Relaxed structures: In0.25Al0.75As/In0.8125Al0.1875P on InP(110)

Each layer is strained to the substrate's lattice, and an alloy is one quasirandom cell.

A superlattice of the two layers (Al30As32In34P32), relaxed in r2SCAN:
128
Lattice="8.3226 0 0 0 11.77 0 0 0 32.3754" pbc="T T T"
As 6.236 4.481 0.84
Al 4.199 0.035 0.942
In 8.28 0.031 0.943
Al 4.192 5.908 0.938
As 2.184 10.399 0.934
As 2.08 4.601 0.996
Al 8.286 5.926 0.967
As 6.132 10.278 1.092
As 4.163 1.376 3.01
In 6.226 3.008 3.025
As 4.263 7.314 2.998
As 8.214 7.335 3.018
In 2.089 8.839 3.04
As 8.321 1.451 3.125
In 2.098 3.005 3.075
Al 6.224 8.838 3.086
Al 4.172 0.021 5.074
Al 8.308 0.023 5.099
As 6.231 4.573 5.138
Al 4.174 5.958 5.064
Al 8.305 5.964 5.083
As 6.24 10.347 5.08
As 2.088 4.602 5.157
As 2.078 10.424 5.153
As 4.171 1.566 7.039
As 8.316 1.653 6.962
Al 6.228 3.016 7.038
As 4.161 7.447 7.031
As -0.001 7.474 7.049
Al 2.097 8.856 7.045
Al 2.095 3.029 7.053
Al 6.224 8.852 7.052
Al 4.176 0.021 9.006
In 8.303 0.01 9.021
As 6.241 4.545 8.97
As 2.081 4.572 8.988
Al 4.176 5.951 9.014
Al 8.307 5.956 9.011
As 2.182 10.339 8.981
As 6.138 10.259 9.066
As 4.162 1.374 11.059
In 2.104 3.017 11.117
In 6.22 3.018 11.125
As 4.262 7.307 11.089
As 8.221 7.343 11.061
In 2.097 8.833 11.129
Al 6.222 8.838 11.099
As 0 1.462 11.184
Al 4.177 0.023 13.112
Al 8.306 0.023 13.146
Al 8.305 5.966 13.114
As 6.241 10.35 13.095
As 2.084 4.604 13.221
Al 4.178 5.962 13.152
As 2.081 10.439 13.229
As 6.239 4.572 13.258
As 4.168 1.599 15.025
As 8.317 1.596 15.042
As 0.002 7.5 15.035
Al 2.08 2.993 15.098
Al 6.244 2.99 15.148
As 4.161 7.508 15.067
Al 2.08 8.883 15.137
Al 6.244 8.88 15.09
P 6.239 10.212 17.038
P 2.088 4.317 17.051
P 6.238 4.323 17.101
In 0.004 5.828 17.098
In 4.16 5.826 17.121
P 2.086 10.2 17.091
In 0.004 11.712 17.109
In 4.16 11.71 17.106
In 6.206 8.757 19.149
P 0.003 1.447 19.162
In 2.123 2.872 19.157
In 6.206 2.872 19.213
P 8.321 7.314 19.179
In 2.124 8.757 19.206
P 4.164 1.323 19.26
P 4.171 7.192 19.289
P 2.185 4.447 21.168
Al 4.176 5.788 21.224
In 8.303 5.783 21.212
P 6.136 10.337 21.165
P 2.189 10.375 21.204
Al 4.183 11.737 21.217
In 8.306 11.73 21.21
P 6.134 4.361 21.307
P 4.268 1.423 23.136
P 4.161 7.212 23.134
P 8.216 1.542 23.208
In 2.114 2.871 23.175
Al 6.207 2.881 23.197
P 0 7.328 23.224
In 2.118 8.76 23.182
In 6.205 8.756 23.173
P 6.228 4.251 25.158
P 2.087 10.252 25.239
In 8.303 11.728 25.229
P 2.087 4.335 25.253
In 4.178 5.785 25.257
In 8.301 5.79 25.263
P 6.233 10.219 25.254
In 4.178 11.721 25.252
P 0.002 1.438 27.298
In 2.119 2.862 27.321
In 6.209 2.863 27.309
P 8.316 7.304 27.337
In 2.116 8.766 27.32
In 6.21 8.759 27.34
P 4.165 1.323 27.418
P 4.173 7.2 27.405
P 2.19 4.447 29.311
Al 4.174 5.786 29.341
P 2.188 10.364 29.33
P 6.129 4.368 29.383
In 8.307 5.784 29.387
P 6.139 10.335 29.355
Al 4.182 11.734 29.384
In 8.31 11.733 29.357
P 4.277 1.402 31.34
P 8.217 1.609 31.315
In 2.136 2.909 31.342
Al 6.196 2.912 31.28
P 4.163 7.161 31.295
In 2.137 8.734 31.294
In 6.188 8.733 31.344
P 0.001 7.317 31.43
